Relaxed structures: CuSn with In on 4 of 10 Sn sites

The cell and atoms relaxed within their starting symmetry. The learned potential PET-MAD chose the sites of any additives.

The crystal (Cu10In4Sn6), relaxed in r2SCAN:
{"group": "C2/c", "cell": {"a": 15.95, "b": 7.119, "c": 6.508, "beta": 90.15}, "sites": [["Cu", "4d", 0.25, 0.25, 0.5], ["Cu", "8f", 0.0515, 0.2414, 0.8959], ["Cu", "8f", 0.1501, 0.2471, 0.1988], ["In", "8f", 0.0975, 0.4188, 0.5483], ["Sn", "4e", 0, 0.0901, 0.25], ["Sn", "8f", 0.2021, 0.0839, 0.8493]]}
